Relaxed structures from a DFT study of a free-standing (001) film of 10 cation layers cut from rutile (P42/mnm) TiO2; at -2% biaxial strain, bare

They can include metastable forms, forms that only their symmetry keeps from distorting, and reference structures, such as a clean host or a free molecule. Many lattices were held, and may come from another functional. Learned potentials proposed many of the starting structures, and made any amorphous part.

A bulk crystal (TiO2), relaxed in r2SCAN+rVV10 with the lattice of the film's plane held:
{"group": "P4_2/mnm", "cell": {"a": 4.492, "c": 2.993}, "sites": [["O", "4f", 0.1961, 0.8039, 0.5], ["Ti", "2a", 0, 0, 0]]}

A film (20 O and 10 Ti atoms), relaxed in r2SCAN+rVV10:
30
Lattice="4.4922 0 0 0 4.4922 0 0 0 27.7" pbc="T T F"
O 1.284 1.287 6.98
O 3.201 3.205 6.98
Ti 4.488 0 7.392
Ti 2.242 2.246 8.217
O 3.58 0.908 8.617
O 0.904 3.584 8.617
O 1.348 1.351 10.031
O 3.137 3.141 10.031
Ti 4.489 0 10.303
Ti 2.243 2.246 11.379
O 3.598 0.891 11.626
O 0.888 3.601 11.626
O 1.354 1.357 13.062
O 3.132 3.135 13.062
Ti 4.489 0 13.28
Ti 2.243 2.246 14.419
O 3.6 0.89 14.638
O 0.886 3.603 14.638
O 1.352 1.356 16.073
O 3.134 3.137 16.073
Ti 4.489 0 16.321
Ti 2.243 2.247 17.396
O 3.594 0.896 17.669
O 0.892 3.597 17.669
O 1.335 1.338 19.082
O 3.151 3.155 19.082
Ti 4.489 0.001 19.484
Ti 2.243 2.247 20.306
O 3.53 0.96 20.72
O 0.956 3.533 20.72
